Relaxed point defects in PrZnAsO (P4/nmm)

Each is one defect in a periodic cell, named by the atoms that it adds and removes. Nearby atoms may have rearranged, and its site needn't be the most stable one. Unless it was free, the lattice is the bulk crystal's, which may come from another functional.

One O vacancy (As16O15Pr16Zn16, charge +1, atomic moments summing to 0.4 μB), loosely relaxed in r2SCAN+rVV10:
63
Lattice="-8.099 -8.099 0 8.099 -8.099 0 0 -8.099 9.0198" pbc="T T T"
Zn 1.018 -13.168 0.019
Zn 3.044 -11.151 0.008
Zn -5.057 -11.117 0.019
Zn -7.085 -9.1 0.013
Zn -3.049 -9.095 0.032
Zn 5.05 -9.109 0
Zn -3.052 -5.073 0.021
Zn 5.049 -5.059 0.003
As -1.018 -13.156 1.543
As -1.001 -9.097 1.54
As 7.08 -9.114 1.542
As -1.003 -5.07 1.535
As 3.035 -13.184 1.589
As -5.07 -9.081 1.59
As 3.033 -9.113 1.551
As 3.034 -5.057 1.556
Pr 0.932 -15.185 3.229
Pr -2.968 -7.085 3.247
Pr -3.055 -15.185 3.299
Pr -7.078 -11.132 3.313
Pr -3.044 -11.134 3.314
Pr 1.022 -11.137 3.312
Pr 5.055 -11.136 3.313
Pr 1.025 -7.086 3.303
O 1.065 -17.156 4.512
O -1.02 -15.185 4.487
O -3.037 -13.159 4.509
O 1.065 -13.213 4.51
O 5.011 -13.209 4.506
O -5.064 -11.142 4.52
O -1.014 -11.135 4.507
O 3.035 -11.128 4.519
O 7.085 -11.134 4.508
O -3.089 -9.061 4.507
O 1.008 -9.112 4.513
O 5.062 -9.111 4.508
O -1.011 -7.085 4.498
O 3.033 -7.086 4.508
O 1.008 -5.06 4.512
Pr -1.014 -17.2 5.7
Pr -5.067 -13.174 5.716
Pr -1.014 -13.169 5.7
Pr 7.08 -13.166 5.705
Pr -1.019 -9.104 5.705
Pr 3.033 -9.096 5.717
Pr 3.03 -17.284 5.775
Pr 3.03 -13.085 5.774
As 1.053 -15.182 7.416
As 5.034 -15.183 7.434
As -3.04 -19.221 7.476
As 1.022 -19.24 7.471
As -7.093 -15.183 7.463
As -3.032 -15.186 7.466
As -3.039 -11.146 7.47
As 1.024 -11.129 7.471
Zn -1.01 -19.225 9.006
Zn 1.022 -17.196 9.009
Zn -5.066 -15.183 9.003
Zn -0.984 -15.183 8.968
Zn 3.039 -15.18 9.011
Zn 7.068 -15.186 8.983
Zn 1.025 -13.171 9.012
Zn -1.011 -11.14 8.999

One As vacancy (As15O16Pr16Zn16, charge -3), loosely relaxed in r2SCAN+rVV10:
63
Lattice="-8.099 -8.099 0 8.099 -8.099 0 0 -8.099 9.0198" pbc="T T T"
Zn 1.003 -13.216 0.04
Zn 3.03 -11.168 0.042
Zn -5.071 -11.109 0.044
Zn -2.888 -8.956 0.035
Zn 7.017 -7.089 0.002
Zn -2.888 -5.214 0.023
Zn -3.098 -13.168 0.086
Zn -0.996 -11.14 0.054
Zn -7.1 -9.057 0.051
Zn 4.997 -9.1 0.09
Zn -0.996 -3.035 0.055
As -0.947 -9.13 1.538
As -0.942 -5.05 1.528
As -1.014 -13.199 1.584
As 3.046 -13.211 1.561
As 3.055 -9.202 1.649
As -5.057 -9.069 1.565
As 7.077 -9.078 1.586
As 3.052 -4.983 1.643
Pr 0.957 -7.09 3.228
Pr -3.083 -15.188 3.293
Pr -7.118 -11.147 3.324
Pr -3.064 -11.135 3.332
Pr 0.979 -11.126 3.322
Pr 5.033 -11.139 3.334
Pr -3.088 -7.091 3.343
Pr 0.989 -15.191 3.365
O -1.067 -15.187 4.474
O -3.078 -13.163 4.529
O 0.98 -13.159 4.549
O 5.006 -13.173 4.543
O -1.042 -11.132 4.55
O 7.058 -11.147 4.546
O -3.093 -9.104 4.545
O 0.97 -9.097 4.512
O 5.02 -9.112 4.526
O -1.057 -7.087 4.516
O 2.975 -7.087 4.469
O 0.969 -5.08 4.511
O 0.979 -17.217 4.552
O 2.98 -15.188 4.628
O 3.003 -11.151 4.562
O -5.093 -11.128 4.56
Pr -5.105 -13.19 5.723
Pr 7.05 -13.164 5.731
Pr -1.05 -9.111 5.728
Pr 2.997 -9.084 5.722
Pr -1.064 -17.184 5.758
Pr 2.97 -17.238 5.799
Pr -1.059 -13.194 5.764
Pr 2.972 -13.139 5.801
As -3.105 -15.188 7.432
As 1.012 -19.346 7.492
As -3.042 -19.232 7.531
As -7.175 -15.192 7.46
Zn 0.619 -15.188 7.53
As 4.949 -15.186 7.537
As -3.039 -11.139 7.53
As 1.012 -11.015 7.488
Zn 1.034 -17.151 8.904
Zn -5.072 -15.189 8.949
Zn 2.74 -15.165 8.916
Zn 1.018 -13.207 8.87

One As vacancy (As15O16Pr16Zn16, charge -1), loosely relaxed in r2SCAN+rVV10:
63
Lattice="-8.099 -8.099 0 8.099 -8.099 0 0 -8.099 9.0198" pbc="T T T"
Zn -1.003 -15.189 0.002
Zn -5.071 -11.144 0.025
Zn -0.996 -11.113 0.04
Zn 3.04 -11.141 0.045
Zn -3.01 -9.042 0.029
Zn -5.093 -7.095 0.002
Zn -3.014 -5.133 0.04
Zn 5.028 -5.115 0.032
Zn 1.002 -13.146 0.05
Zn -7.085 -9.127 0.053
Zn 5.033 -9.075 0.054
Zn -0.998 -3.051 0.05
As -0.949 -9.023 1.458
As -1 -5.092 1.53
As 2.987 -5.099 1.49
As -1.014 -13.164 1.581
As 3.019 -13.185 1.584
As -5.062 -9.111 1.585
As 3.047 -9.134 1.576
As 7.102 -9.098 1.587
Pr -3.048 -15.19 3.296
Pr -7.085 -11.125 3.337
Pr -3.039 -11.135 3.295
Pr 1.021 -11.147 3.334
Pr 5.059 -11.138 3.305
Pr -3.024 -7.083 3.302
Pr 1.008 -7.085 3.265
Pr 1.015 -15.189 3.374
O -1.019 -19.229 4.524
O -3.056 -13.153 4.494
O 5.071 -13.163 4.516
O 3.043 -11.152 4.534
O -5.052 -11.129 4.516
O -1.02 -11.135 4.504
O -3.023 -9.113 4.498
O 1.01 -9.111 4.508
O 5.052 -9.117 4.513
O -1.008 -7.088 4.506
O 3.023 -7.086 4.492
O 1.009 -5.062 4.511
O 1.012 -17.192 4.608
O -1.026 -15.184 4.557
O 3.039 -15.185 4.579
O 1.013 -13.18 4.605
Pr -1.06 -17.207 5.745
Pr -5.07 -13.168 5.711
Pr -1.063 -13.159 5.742
Pr 7.09 -13.167 5.721
Pr -1.01 -9.109 5.716
Pr 3.028 -9.102 5.713
Pr 3.077 -17.216 5.75
Pr 3.077 -13.157 5.755
As -3.167 -15.183 7.449
As -3.029 -19.234 7.516
As 1.02 -19.181 7.492
As -7.102 -15.186 7.495
As 5.137 -15.198 7.471
As 1.01 -11.183 7.487
As -3.027 -11.144 7.519
Zn -0.754 -15.148 8.477
Zn 2.811 -15.225 8.608
Zn 1.078 -17.036 8.902
Zn 0.974 -13.342 8.881

One As vacancy (As15O16Pr16Zn16, charge -2, atomic moments summing to 0.5 μB), relaxed in r2SCAN+rVV10:
63
Lattice="-8.099 -8.099 0 8.099 -8.099 0 0 -8.099 9.0198" pbc="T T T"
Zn 3.052 -11.179 0.038
Zn -5.047 -11.095 0.042
Zn 1.042 -9.075 0.003
Zn -2.902 -8.961 0.006
Zn 7.002 -7.09 0
Zn -2.901 -5.209 0.002
Zn 1.046 -5.097 0.003
Zn 1.002 -13.192 0.068
Zn -1.005 -11.138 0.051
Zn -7.099 -9.076 0.06
Zn 5.009 -9.116 0.059
Zn 5.007 -5.059 0.058
Zn -1.004 -3.045 0.051
As -0.961 -9.098 1.52
As -0.959 -5.079 1.523
As -1.027 -13.19 1.579
As 3.05 -13.203 1.564
As 3.058 -9.184 1.636
As -5.053 -9.072 1.563
As 7.07 -9.087 1.577
As 3.057 -4.994 1.636
Pr -3.091 -15.186 3.281
Pr -7.122 -11.141 3.327
Pr -3.06 -11.134 3.323
Pr 0.977 -11.133 3.328
Pr 5.038 -11.142 3.322
Pr -3.074 -7.089 3.33
Pr 0.956 -7.089 3.257
Pr 0.989 -15.188 3.354
O -1.073 -15.187 4.461
O -3.084 -13.161 4.51
O 5.015 -13.17 4.532
O 3.008 -11.152 4.549
O -5.091 -11.123 4.548
O -1.044 -11.13 4.537
O 7.054 -11.145 4.536
O -3.083 -9.105 4.532
O 0.97 -9.104 4.52
O 5.014 -9.114 4.509
O -1.056 -7.087 4.528
O 2.976 -7.088 4.474
O 0.969 -5.072 4.519
O 0.98 -17.209 4.557
O 2.989 -15.187 4.607
O 0.981 -13.165 4.556
Pr -1.079 -17.181 5.737
Pr -5.1 -13.186 5.716
Pr -1.077 -13.193 5.737
Pr 7.046 -13.157 5.73
Pr -1.052 -9.117 5.729
Pr 2.998 -9.088 5.717
Pr 2.994 -17.232 5.771
Pr 2.993 -13.142 5.773
As -3.111 -15.186 7.419
As 1.018 -19.277 7.505
As -3.037 -19.228 7.514
As -7.179 -15.184 7.483
As 4.93 -15.186 7.528
As -3.035 -11.145 7.512
As 1.019 -11.095 7.506
Zn 0.563 -15.183 7.59
Zn -5.07 -15.186 8.952
Zn 2.761 -15.189 8.966

One Pr vacancy (As16O16Pr15Zn16, charge -3), loosely relaxed in r2SCAN+rVV10:
63
Lattice="-8.099 -8.099 0 8.099 -8.099 0 0 -8.099 9.0198" pbc="T T T"
Zn -3.02 -13.133 0.003
Zn -3.061 -9.135 0.006
Zn 5.078 -9.135 0.001
Zn -3.062 -5.043 0.004
Zn -0.984 -15.183 0.07
Zn 1.011 -13.177 0.094
Zn -7.091 -9.092 0.094
Zn -5.074 -7.085 0.063
As -1.014 -9.105 1.528
As 3.029 -9.107 1.519
As -1.01 -5.063 1.521
As 3.028 -5.063 1.515
As 3.054 -13.151 1.58
As -1.034 -13.141 1.576
As -5.047 -9.121 1.579
As 7.062 -9.127 1.574
Pr -2.972 -15.182 3.306
Pr 1.016 -11.201 3.306
Pr -7.084 -11.066 3.306
Pr -3.034 -11.133 3.275
Pr 5.065 -11.135 3.275
Pr -3.101 -7.084 3.308
Pr 1.014 -7.085 3.292
O -3.062 -13.137 4.476
O 5.085 -13.137 4.479
O -5.042 -11.155 4.476
O 7.066 -11.156 4.471
O -1.034 -11.111 4.471
O 3.058 -11.112 4.475
O -3.015 -9.131 4.478
O 1.013 -9.11 4.485
O 5.038 -9.13 4.475
O -1.012 -7.084 4.482
O 3.034 -7.084 4.483
O 1.014 -5.059 4.484
O 1.012 -17.373 4.634
O -1.179 -15.183 4.628
O 3.203 -15.183 4.635
O 1.012 -12.993 4.635
Pr -0.978 -17.169 5.65
Pr 2.998 -17.17 5.656
Pr -5.056 -13.15 5.681
Pr -0.979 -13.198 5.651
Pr 2.998 -13.196 5.655
Pr 7.076 -13.149 5.678
Pr -1.024 -9.118 5.677
Pr 3.043 -9.118 5.68
As -3.03 -19.228 7.412
As -3.036 -11.142 7.413
As 1.015 -19.274 7.494
As -7.082 -15.185 7.504
As -3.084 -15.188 7.486
As 1.007 -15.185 7.46
As 5.117 -15.183 7.49
As 1.015 -11.088 7.49
Zn -1.034 -19.256 9.008
Zn 3.064 -19.265 9.007
Zn -5.033 -19.203 9
Zn 1.003 -17.22 9.009
Zn -1.031 -15.187 8.983
Zn 3.055 -15.187 8.974
Zn 1.007 -13.144 9
Zn -1.036 -11.109 8.997

One interstitial As atom (As17O16Pr16Zn16, charge +1), loosely relaxed in r2SCAN+rVV10:
65
Lattice="-8.099 -8.099 0 8.099 -8.099 0 0 -8.099 9.0198" pbc="T T T"
Zn -0.966 -11.182 0.013
Zn -1.064 -7.008 0.047
Zn -1.035 -15.109 0.059
Zn -2.982 -13.187 0.099
Zn 0.976 -13.107 0.096
Zn 3.037 -11.074 0.061
Zn 5.016 -9.07 0.055
Zn 3.018 -7.032 0.061
Zn 0.996 -5.033 0.132
Zn -1 -2.993 0.095
Zn -3.067 -5.001 0.158
As -3.816 -9.9 1.356
As -1.168 -9.095 1.516
As 2.982 -13.044 1.621
As 2.943 -9.038 1.605
As 7.042 -9.033 1.59
As -1.023 -5.024 1.629
As 3.064 -4.98 1.588
As -1.023 -13.1 1.674
As -5.619 -8.536 1.656
Pr 5.037 -11.092 3.31
Pr -7.04 -11.042 3.335
Pr 1.005 -7.05 3.312
Pr -3.049 -15.138 3.406
Pr 0.995 -11.106 3.422
Pr -3.106 -7.087 3.359
Pr 0.939 -15.064 3.52
Pr -2.955 -11.207 3.691
O 7.101 -11.095 4.433
O -3.059 -17.182 4.54
O -5.101 -15.15 4.537
O -7.071 -13.112 4.462
O 5.04 -13.139 4.462
O 0.988 -9.054 4.546
O -1.036 -7.081 4.471
O 1.01 -17.166 4.62
O 3.021 -15.143 4.633
O -5.088 -11.096 4.64
O 3.031 -11.089 4.552
O -1.066 -15.149 4.661
O -3.046 -13.222 4.747
O 1.002 -13.079 4.685
O -3.049 -9.061 4.655
O -0.941 -11.108 4.759
Pr 7.091 -13.138 5.623
Pr -1.016 -17.233 5.711
Pr 3.008 -9.066 5.726
Pr 3.015 -17.162 5.832
Pr -5.147 -13.15 5.792
Pr 3.078 -13.12 5.757
Pr -1.01 -9.009 5.809
Pr -0.997 -13.161 5.939
As -2.839 -19.422 7.283
As -7.204 -15.051 7.428
As 1.023 -19.219 7.505
As 5.035 -15.154 7.533
As -3.121 -15.106 7.493
As 0.971 -15.141 7.546
As 1.061 -11.09 7.532
As -3.02 -11.127 7.559
Zn -2.778 -17.261 8.408
Zn 3.183 -11.4 8.691
Zn -5.154 -14.968 8.933
Zn 0.885 -9.028 8.882
Zn 1.029 -17.188 8.98

One interstitial As atom (As17O16Pr16Zn16, charge +3), loosely relaxed in r2SCAN+rVV10:
65
Lattice="-8.099 -8.099 0 8.099 -8.099 0 0 -8.099 9.0198" pbc="T T T"
Zn -0.97 -15.199 0.029
Zn 1.017 -13.24 0.015
Zn -2.991 -13.131 0.043
Zn -7.092 -9.099 0.003
Zn -5.093 -7.102 0.011
Zn -3.077 -5.035 0.027
Zn 1.027 -9.928 0.152
As 1.004 -7.563 0.798
As -0.976 -9.163 1.431
As 3.009 -9.152 1.436
As -1.003 -5.1 1.508
As 3.029 -5.098 1.507
As -1.001 -13.166 1.573
As 3.038 -13.168 1.567
As -5.02 -9.137 1.553
As 7.046 -9.133 1.562
Pr -3.015 -15.187 3.341
Pr 1.021 -15.199 3.325
Pr -3.048 -11.157 3.301
Pr 5.085 -11.16 3.31
Pr -7.08 -11.139 3.32
Pr -3.051 -7.087 3.334
Pr 1.018 -11.174 3.384
Pr 1.026 -7.038 3.6
O 1.018 -17.221 4.515
O -1.001 -15.188 4.543
O 3.031 -15.189 4.538
O -3.027 -13.158 4.497
O 5.059 -13.162 4.495
O -5.052 -11.149 4.491
O -1.026 -11.141 4.49
O 3.055 -11.144 4.493
O 7.086 -11.149 4.491
O -3.028 -9.129 4.477
O 5.06 -9.13 4.485
O -5.008 -15.189 4.592
O 1.014 -13.193 4.565
O -7.078 -13.101 4.61
O 1.017 -9.147 4.564
O -1.059 -7.091 4.566
Pr -1.03 -17.238 5.683
Pr 3.06 -17.235 5.682
Pr -5.018 -13.146 5.741
Pr -1.036 -13.133 5.707
Pr 3.06 -13.137 5.697
Pr 7.052 -13.149 5.731
Pr -1.025 -9.14 5.725
Pr 3.052 -9.144 5.732
As 1.021 -19.377 7.312
As -3.054 -19.25 7.429
As -3.135 -15.182 7.385
As 1.009 -15.184 7.444
As 5.169 -15.18 7.392
As -3.009 -11.138 7.431
As 1.011 -11.064 7.422
As -7.088 -15.202 7.465
Zn -1.29 -15.023 8.835
Zn 3.299 -15.006 8.816
Zn -1.071 -19.402 8.888
Zn 3.12 -19.406 8.894
Zn -3.085 -17.211 8.938
Zn 5.102 -17.203 8.94
Zn -5.054 -19.209 8.992
Zn 1.008 -12.934 8.968
Zn -1.015 -11.105 9.001

One interstitial As atom (As17O16Pr16Zn16, charge -1), loosely relaxed in r2SCAN+rVV10:
65
Lattice="-8.099 -8.099 0 8.099 -8.099 0 0 -8.099 9.0198" pbc="T T T"
Zn 1.013 -13.258 0.03
Zn -7.084 -9.027 0.03
Zn 1.015 -9.486 0.527
Zn 1.013 -4.702 0.523
As -1.052 -13.179 1.54
As 7.047 -9.093 1.545
As 3.081 -13.188 1.555
As -5.018 -9.094 1.551
As -1.124 -9.118 1.621
As 3.152 -9.144 1.647
As 3.144 -5.059 1.635
As -1.128 -5.029 1.64
Pr 1.007 -15.186 3.229
Pr -3.045 -15.191 3.291
Pr -7.097 -11.154 3.281
Pr 5.063 -11.152 3.295
Pr -3.032 -11.127 3.272
Pr 1.009 -11.127 3.285
Pr -3.016 -7.084 3.31
Pr 1.013 -7.09 3.298
O 0.998 -17.223 4.382
O 0.998 -13.154 4.39
O -1.006 -15.189 4.468
O 3.015 -15.188 4.459
O -3.068 -13.159 4.473
O 5.103 -13.176 4.522
O -5.073 -11.168 4.471
O 7.095 -11.159 4.495
O -1.007 -11.113 4.481
O 3.022 -11.114 4.49
O -2.991 -9.102 4.507
O 1.012 -9.108 4.499
O 5.035 -9.117 4.489
O -0.99 -7.088 4.521
O 3.02 -7.091 4.51
O 1.01 -5.072 4.497
Pr -1.021 -17.234 5.632
Pr 3.033 -17.247 5.586
Pr -1.035 -13.136 5.619
Pr 3.026 -13.135 5.602
Pr -5.076 -13.169 5.699
Pr 7.098 -13.168 5.723
Pr -1.002 -9.111 5.716
Pr 3.023 -9.108 5.707
As -3.038 -19.239 7.435
As -3.002 -15.183 7.423
As 5.027 -15.191 7.424
As -3.039 -11.138 7.433
As 1.02 -19.392 7.545
As -7.074 -15.192 7.468
As 1.016 -10.995 7.545
As 1.041 -16.408 7.563
As 0.988 -14 7.568
Zn -0.943 -15.165 8.924
Zn 2.973 -15.211 8.929
Zn -1.04 -19.274 9.006
Zn 3.078 -19.285 9.018
Zn -5.021 -19.2 9.018
Zn -3.011 -17.203 8.961
Zn 5.029 -17.203 8.975
Zn -5.015 -15.187 8.996
Zn 7.053 -15.193 8.979
Zn -3.006 -13.165 8.975
Zn 5.022 -13.179 8.972
Zn -1.043 -11.095 9.007

One interstitial As atom (As17O16Pr16Zn16, charge -3), loosely relaxed in r2SCAN+rVV10:
65
Lattice="-8.099 -8.099 0 8.099 -8.099 0 0 -8.099 9.0198" pbc="T T T"
Zn -0.899 -15.148 0.047
Zn 1.048 -13.093 0.041
Zn -3.176 -9.136 0.01
Zn 0.954 -9.058 0.03
Zn 3.026 -7.069 0.048
Zn -3.112 -5.071 0.024
Zn -0.985 -3.054 0.037
Zn -2.996 -13.15 0.053
Zn -1.022 -11.124 0.065
Zn 5.143 -9.072 0.06
Zn -1.102 -7.087 0.079
Zn 0.965 -5.088 0.055
As -5.043 -7.263 1.395
As 3.031 -12.723 1.508
As 7.259 -9.092 1.498
As 3.039 -5.08 1.543
As -1.013 -13.125 1.632
As -1.061 -9.101 1.59
As 3.044 -9.05 1.551
As -1.041 -5.054 1.607
As -4.966 -9.792 1.702
Pr -3.057 -15.163 3.303
Pr 1.018 -11.125 3.338
Pr 5.048 -11.118 3.286
Pr 1.021 -7.068 3.323
Pr -7.032 -11.116 3.381
Pr 1.047 -15.176 3.453
Pr -3.028 -11.152 3.458
Pr -3.032 -7.089 3.455
O -1.028 -19.176 4.475
O -5.07 -15.163 4.512
O -1.063 -15.182 4.489
O -7.068 -13.137 4.487
O 5.037 -13.121 4.533
O 3.041 -11.15 4.534
O 1.007 -9.094 4.511
O 5.055 -9.098 4.471
O -0.969 -7.064 4.549
O 1.037 -17.201 4.606
O -3.057 -13.185 4.566
O 1.032 -13.139 4.557
O -0.98 -11.121 4.587
O -3.025 -9.104 4.643
O 3.049 -15.176 4.689
O -5.058 -11.141 4.707
Pr -1.047 -17.182 5.72
Pr -1.023 -13.175 5.745
Pr 7.08 -13.092 5.694
Pr 3.03 -9.126 5.681
Pr -5.093 -13.187 5.794
Pr 3.04 -13.125 5.787
Pr -0.975 -9.071 5.785
Pr 3.041 -17.204 5.856
As -7.302 -14.849 7.321
As -2.959 -19.254 7.424
As -2.939 -15.1 7.385
As 0.942 -11.268 7.4
As 0.936 -19.122 7.469
As 0.958 -15.168 7.517
As 5.07 -15.151 7.535
As -2.975 -11.081 7.477
Zn -5.218 -15.756 8.155
Zn 3.053 -11.284 8.783
Zn 3.032 -19.035 8.882
Zn -6.811 -17.408 8.969

One interstitial As atom (As17O16Pr16Zn16, charge +2, atomic moments summing to 0.6 μB), loosely relaxed in r2SCAN+rVV10:
65
Lattice="-8.099 -8.099 0 8.099 -8.099 0 0 -8.099 9.0198" pbc="T T T"
Zn -0.978 -15.196 0.019
Zn -3.011 -13.128 0.028
Zn -7.088 -9.092 0.003
Zn -5.089 -7.099 0.007
Zn -3.069 -5.023 0.024
Zn 1.025 -10.07 0.297
As 0.996 -7.791 0.66
As -1.079 -9.211 1.483
As 3.115 -9.225 1.499
As -5.032 -9.125 1.55
As 3.037 -5.065 1.517
As -1.018 -5.049 1.523
As -1.005 -13.178 1.56
As 3.032 -13.179 1.557
As 7.063 -9.114 1.56
Pr -3.014 -15.185 3.328
Pr 1.02 -15.19 3.323
Pr -7.08 -11.125 3.314
Pr -3.052 -11.148 3.312
Pr 5.092 -11.148 3.317
Pr -3.048 -7.085 3.325
Pr 1.021 -11.178 3.397
Pr 1.024 -7.025 3.486
O -1.003 -19.235 4.506
O 1.018 -17.208 4.514
O -1.005 -15.183 4.528
O 3.037 -15.184 4.527
O -3.035 -13.16 4.497
O 5.067 -13.163 4.498
O -5.061 -11.134 4.503
O -1.025 -11.137 4.501
O 3.057 -11.142 4.509
O -3.034 -9.115 4.496
O 1.019 -9.123 4.525
O 5.071 -9.116 4.501
O -1.04 -7.083 4.533
O -5.025 -15.18 4.551
O 1.017 -13.191 4.567
O -7.078 -13.108 4.571
Pr -1.021 -17.218 5.698
Pr 3.051 -17.218 5.697
Pr 7.069 -13.153 5.724
Pr -5.035 -13.148 5.73
Pr -1.039 -13.137 5.706
Pr 3.067 -13.14 5.706
Pr -1.016 -9.12 5.709
Pr 3.047 -9.122 5.715
As 1.012 -19.349 7.326
As -3.069 -19.242 7.407
As -3.11 -15.171 7.399
As 5.143 -15.179 7.404
As 1.01 -15.083 7.415
As -2.994 -11.138 7.405
As 1.012 -11.052 7.43
As -7.086 -15.198 7.459
Zn -1.116 -19.39 8.903
Zn 3.155 -19.391 8.898
Zn -3.099 -17.212 8.927
Zn 5.121 -17.219 8.936
Zn -1.269 -15.018 8.903
Zn 3.29 -15.046 8.902
Zn 1.012 -21.319 9.016
Zn -5.06 -19.211 8.995
Zn 1.007 -12.969 8.976
Zn -1.008 -11.1 9.006

One interstitial As atom (As17O16Pr16Zn16, charge -2, atomic moments summing to 0.5 μB), loosely relaxed in r2SCAN+rVV10:
65
Lattice="-8.099 -8.099 0 8.099 -8.099 0 0 -8.099 9.0198" pbc="T T T"
Zn 1.049 -13.126 0.012
Zn -6.934 -9.198 0.043
Zn -3.12 -9.157 0.035
Zn 0.961 -9.077 0.041
Zn 3.038 -7.079 0.049
Zn 0.973 -5.07 0.047
Zn -3.09 -5.038 0.032
Zn -0.998 -3.039 0.046
Zn -0.92 -15.181 0.086
Zn -2.994 -13.161 0.057
Zn -1.007 -11.142 0.052
Zn 5.127 -9.079 0.053
Zn -1.072 -7.083 0.105
As -5.079 -7.145 1.394
As 3.024 -12.666 1.492
As 3.04 -9.069 1.538
As 3.035 -5.087 1.543
As -0.989 -13.147 1.613
As -5.016 -9.72 1.632
As -1.054 -9.115 1.596
As 7.174 -9.108 1.576
As -1.032 -5.049 1.608
Pr -3.052 -15.169 3.303
Pr 1.022 -11.131 3.336
Pr 5.051 -11.129 3.308
Pr 1.021 -7.072 3.32
Pr -7.053 -11.132 3.384
Pr -3.042 -11.146 3.395
Pr -3.029 -7.089 3.447
Pr 1.028 -15.179 3.49
O -1.03 -19.202 4.502
O -5.067 -15.168 4.513
O -1.076 -15.175 4.507
O -7.067 -13.153 4.517
O -3.058 -13.17 4.542
O 5.044 -13.134 4.548
O -1.002 -11.131 4.543
O 1.013 -9.101 4.498
O 5.053 -9.101 4.484
O -0.972 -7.073 4.545
O 1.03 -17.215 4.603
O 1.031 -13.133 4.579
O 3.04 -11.151 4.55
O -3.04 -9.115 4.601
O 3.053 -15.179 4.681
O -5.056 -11.14 4.655
Pr -1.047 -17.193 5.726
Pr -1.028 -13.155 5.738
Pr 7.08 -13.122 5.714
Pr -0.995 -9.095 5.749
Pr 3.036 -9.125 5.68
Pr 3.044 -17.21 5.828
Pr -5.072 -13.175 5.766
Pr 3.047 -13.135 5.794
As -7.272 -15.04 7.343
As -2.966 -19.259 7.436
As 0.936 -19.162 7.441
As -2.888 -15.104 7.396
As 0.952 -11.168 7.428
As 0.969 -15.169 7.52
As 5.094 -15.164 7.531
As -2.964 -11.081 7.453
Zn -5.11 -15.617 8.174
Zn 3.034 -19.022 8.824
Zn 3.045 -11.313 8.806

One interstitial Pr atom (As16O16Pr17Zn16, charge +3), loosely relaxed in r2SCAN+rVV10:
65
Lattice="-8.099 -8.099 0 8.099 -8.099 0 0 -8.099 9.0198" pbc="T T T"
Pr 0.984 -15.208 1.348
As -1.028 -13.128 1.448
As 7.054 -9.148 1.428
As 3.045 -13.147 1.473
As -5.03 -9.128 1.459
As -1 -9.099 1.543
As 3.022 -9.091 1.539
As -1 -5.068 1.547
As 3.029 -5.063 1.536
Pr -3.032 -11.132 3.246
Pr 5.069 -11.132 3.245
Pr -3.034 -15.185 3.322
Pr -7.081 -11.13 3.332
Pr 1.02 -11.137 3.339
Pr 1.018 -7.085 3.276
Pr -3.027 -7.084 3.352
Pr 1.052 -15.172 4.207
O -3.047 -13.142 4.455
O 5.084 -13.131 4.471
O -5.036 -11.15 4.462
O -1.03 -11.126 4.465
O 3.068 -11.118 4.464
O 7.073 -11.142 4.464
O -3.02 -9.136 4.474
O 1.016 -9.109 4.487
O 5.057 -9.127 4.459
O -1.005 -7.086 4.494
O 3.038 -7.085 4.481
O 1.018 -5.061 4.484
O 1.023 -17.347 4.746
O -1.139 -15.184 4.71
O 3.197 -15.182 4.787
O 1.024 -13.011 4.764
Pr -5.059 -13.16 5.652
Pr 7.091 -13.152 5.659
Pr -1.012 -9.117 5.659
Pr 3.043 -9.108 5.652
Pr -1.123 -17.318 5.784
Pr 3.157 -17.338 5.804
Pr -1.132 -13.052 5.784
Pr 3.168 -13.029 5.806
As 4.956 -15.184 7.343
As 1.016 -19.149 7.364
As -2.937 -15.181 7.359
As 0.999 -15.188 7.431
As 1.016 -11.238 7.357
As -3.032 -19.226 7.471
As -7.083 -15.197 7.512
As -3.047 -11.156 7.478
Zn -4.758 -15.176 8.816
Zn 6.77 -15.181 8.787
Zn 1.017 -9.433 8.826
Zn 1.014 -20.942 8.857
Zn 3.033 -19.158 9.001
Zn -1.007 -19.148 8.973
Zn -2.953 -17.2 8.991
Zn 1.009 -17.176 9.008
Zn 4.969 -17.208 8.989
Zn -0.98 -15.182 9.005
Zn 2.998 -15.173 8.979
Zn -2.966 -13.169 9.018
Zn 1.008 -13.197 9.012
Zn 4.987 -13.161 8.997
Zn -1.011 -11.228 8.962
Zn 3.042 -11.207 8.978

One interstitial Pr atom (As16O16Pr17Zn16, charge +1), relaxed in r2SCAN+rVV10:
65
Lattice="-8.099 -8.099 0 8.099 -8.099 0 0 -8.099 9.0198" pbc="T T T"
Zn -0.967 -11.01 0.02
Zn 3.052 -11.04 0.048
Zn -2.915 -9.096 0.022
Zn 4.986 -9.124 0.023
Zn 1.042 -9.044 0.005
Zn -0.925 -7.086 0.035
Zn 3 -7.09 0.014
Zn -2.92 -5.073 0.035
Zn 1.041 -5.136 0
Zn 4.992 -5.048 0.035
Zn -0.967 -3.168 0.014
Zn 3.063 -3.134 0.05
Pr 0.995 -15.192 1.099
As -1.026 -13.076 1.446
As 7.063 -9.201 1.441
As 3.097 -13.127 1.467
As -4.991 -9.144 1.468
As -0.945 -9.067 1.593
As 3.023 -9.07 1.59
As -0.943 -5.109 1.596
As 3.021 -5.107 1.589
Pr -2.987 -15.184 3.325
Pr -7.045 -11.132 3.34
Pr -2.994 -11.128 3.266
Pr 1.053 -11.135 3.343
Pr 5.104 -11.139 3.265
Pr 1.053 -7.085 3.328
Pr -2.989 -7.085 3.361
Pr 1.09 -15.179 3.973
O -0.99 -19.239 4.497
O -5.01 -15.184 4.514
O -7.048 -13.15 4.53
O -3.006 -13.145 4.487
O 5.116 -13.137 4.516
O -5.001 -11.148 4.492
O -0.99 -11.125 4.499
O 3.098 -11.118 4.494
O -2.982 -9.13 4.518
O 1.051 -9.117 4.534
O 5.092 -9.123 4.489
O -0.981 -7.085 4.544
O 1.059 -17.306 4.712
O -1.06 -15.182 4.674
O 3.188 -15.182 4.742
O 1.06 -13.057 4.718
Pr -5.019 -13.157 5.704
Pr 7.124 -13.143 5.719
Pr -0.975 -9.124 5.724
Pr 3.08 -9.109 5.709
Pr -1.064 -17.288 5.795
Pr 3.165 -17.31 5.819
Pr -1.066 -13.077 5.797
Pr 3.167 -13.055 5.822
As 1.046 -19.07 7.384
As -7.025 -15.179 7.448
As -2.839 -15.181 7.387
As 1.031 -15.189 7.435
As 4.923 -15.182 7.384
As 1.051 -11.297 7.383
As -3.007 -19.217 7.511
As -3.013 -11.155 7.51
Zn -4.691 -15.183 8.815
Zn 6.724 -15.186 8.848
Zn 1.043 -20.873 8.85
Zn 1.047 -9.517 8.876
